Relaxed structures from a DFT study of one Hf atom on free-standing pristine monolayer GaS

They can include metastable forms and reference structures, such as a clean host or a free molecule. Learned potentials proposed many of the starting structures, and made any amorphous part.

A slab (Ga32HfS32, net moment 2 μB), relaxed in r2SCAN+rVV10:
65
Lattice="14.3082 0 0 -7.1541 12.3913 0 0 0 19" pbc="T T F"
S -3.274 10.164 6.72
S 0.031 4.19 6.943
S 5.302 7.149 6.894
S 8.968 7.221 6.914
S 3.375 10.245 6.929
S 6.896 10.295 6.935
S 1.904 0.855 6.996
S 7.165 4.121 6.979
S -1.738 7.147 6.971
S 1.778 7.182 6.968
S 0.023 10.309 6.978
S 5.369 1.034 7.114
S 9.002 1.037 7.095
S 12.591 0.996 7.099
S 3.569 4.039 7.072
S 10.749 4.065 7.051
Ga 7.094 8.217 7.913
Ga 8.947 5.168 8.046
Ga -3.519 8.205 7.99
Ga 3.558 8.184 8.034
Ga -4.9 10.992 7.968
Ga 5.045 11.241 7.989
Ga 7.187 2.09 8.109
Ga -1.782 5.129 8.095
Ga 5.363 5.134 8.058
Ga 1.823 5.161 8.1
Ga 0.015 8.236 8.061
Ga -1.722 11.323 8.078
Ga 1.72 11.354 8.127
Ga 3.524 1.982 8.231
Ga 10.81 2.035 8.218
Ga 0.163 2.3 8.155
Hf -6.919 12.182 8.867
Ga 7.154 8.26 10.326
Ga -3.58 8.327 10.445
Ga 7.158 2.111 10.53
Ga -1.77 5.112 10.526
Ga 1.767 5.115 10.539
Ga 5.391 5.221 10.496
Ga 8.939 5.21 10.486
Ga 3.577 8.249 10.475
Ga 0.004 8.254 10.501
Ga -1.759 11.348 10.534
Ga 1.757 11.368 10.557
Ga 5.233 11.634 10.622
Ga 3.517 2.12 10.724
Ga 10.75 2.079 10.69
Ga -5.064 11.862 10.76
Ga 0.017 1.599 10.936
S 7.221 10.491 11.033
S -0.012 3.997 11.523
S -1.803 7.229 11.524
S 5.408 7.308 11.536
S 8.924 7.314 11.492
S 5.405 1.036 11.586
S 8.89 1.041 11.626
S 3.624 4.248 11.633
S 7.165 4.187 11.589
S 10.699 4.205 11.617
S 1.783 7.216 11.564
S -3.518 10.334 11.636
S 0.005 10.298 11.616
S 3.565 10.308 11.554
S 12.261 1.046 12.094
S 2.008 1.262 12.28
